Relaxed surfaces of Na2CuAs (Cmcm)

Miller indices refer to the conventional cell with roughly a = 8.8 Å, b = 7.1 Å, c = 5.3 Å. A slab's termination, or an adsorbate's site, needn't be the most stable one. Unless it was free, the lattice is the bulk crystal's, which may come from another functional.

A (100) slab (4 As, 4 Cu and 8 Na atoms), relaxed in r2SCAN:
16
Lattice="5.2553 0 0 0 7.1536 0 0 0 22.2892" pbc="T T F"
Na 3.941 2.357 7.567
Na 1.314 4.796 7.567
Cu 0 0 8.936
Cu 2.628 0 8.936
As 1.314 1.921 8.898
As 3.941 5.233 8.898
Na 3.941 2.572 10.54
Na 1.314 4.582 10.54
Na 1.314 1.005 11.75
Na 3.941 6.149 11.75
As 3.941 1.656 13.392
Cu 0 3.577 13.353
Cu 2.628 3.577 13.353
As 1.314 5.498 13.392
Na 1.314 1.22 14.722
Na 3.941 5.934 14.722

A (100) slab with CO added as an adsorbate (4 As, 1 C, 4 Cu, 8 Na and 1 O atoms), relaxed in r2SCAN with the first 8 atoms held:
18
Lattice="5.2553 0 0 0 7.1536 0 0 0 22.2892" pbc="T T F"
Na 3.941 2.357 6.317
Na 1.314 4.796 6.317
As 1.314 1.921 7.648
As 3.941 5.233 7.648
Cu 0 0 7.686
Cu 2.628 0 7.686
Na 3.941 2.572 9.29
Na 1.314 4.582 9.29
Na 1.314 0.988 10.485
Na 3.941 6.125 10.545
As 3.941 1.638 12.128
Cu 2.628 3.557 12.098
Cu 5.254 3.557 12.098
As 1.314 5.473 12.146
Na 1.313 1.14 13.461
Na 3.941 5.839 13.589
C 3.946 0.573 15.354
O 3.947 1.445 16.085

A (100) slab with CO added as an adsorbate (4 As, 1 C, 4 Cu, 8 Na and 1 O atoms), relaxed in r2SCAN with the first 8 atoms held:
18
Lattice="5.2553 0 0 0 7.1536 0 0 0 22.2892" pbc="T T F"
Na 3.941 2.357 6.317
Na 1.314 4.796 6.317
As 1.314 1.921 7.648
As 3.941 5.233 7.648
Cu 0 0 7.686
Cu 2.628 0 7.686
Na 3.941 2.572 9.29
Na 1.314 4.582 9.29
Na 1.307 1.011 10.525
Na 3.965 6.143 10.517
Cu 2.671 3.608 12.013
As 3.911 1.649 12.112
As 1.341 5.517 12.117
Cu 0.036 3.567 12.423
Na 1.344 1.304 13.6
Na 3.917 5.988 13.584
C 0.14 3.528 14.471
O 4.75 4.226 15.145
